Relaxed structures: P42/mnm SnO2(110) on P42/mnm ZnF2(110)

1 cell of SnO2(110) on 1 of ZnF2(110), with [001] along [001]; the film is strained by −1.5% and −2.3% in the plane and +1.1% along its normal. The learned potential PET-MAD placed the film on the substrate, for up to three pairs of terminations. DFT then relaxed up to 6 Å on each side of the interface, with the rest of the substrate held and the rest of the film rigid, and the same atoms of each slab alone.

The slab of P42/mnm ZnF2(110) alone (24 F and 12 Zn atoms), relaxed in r2SCAN+rVV10:
36
Lattice="3.132 0 0 0 6.6227 0 0 0 33.6" pbc="T T F"
F 0.002 6.622 7.224
Zn 1.568 0.003 8.361
F 1.57 2.089 8.38
F 1.568 4.542 8.392
Zn 0.004 3.315 8.595
F 3.132 0.009 9.796
F 0.001 3.308 10.56
Zn 0.001 -0.001 11.793
F 1.568 1.308 11.84
F 1.568 5.313 11.837
Zn 1.567 3.31 11.874
F 0 3.311 13.139
F 0 0 13.839
Zn 1.566 0 15.145
F 1.566 2.005 15.145
Zn 0 3.311 15.145
F 1.566 4.617 15.145
F 0 0 16.451
F 0 3.311 17.15
Zn 0 0 18.456
F 1.566 1.306 18.456
Zn 1.566 3.311 18.456
F 1.566 5.317 18.456
F 0 3.311 19.762
F 0 0 20.462
Zn 1.566 6.622 21.723
F 1.566 1.999 21.766
Zn 0 3.311 21.808
F 1.566 4.622 21.764
F 0 6.621 23.04
F 0 3.313 23.802
Zn 0.001 6.621 24.993
F 1.567 1.228 25.203
Zn 1.567 3.31 25.238
F 1.567 5.393 25.208
F 0.002 3.309 26.368
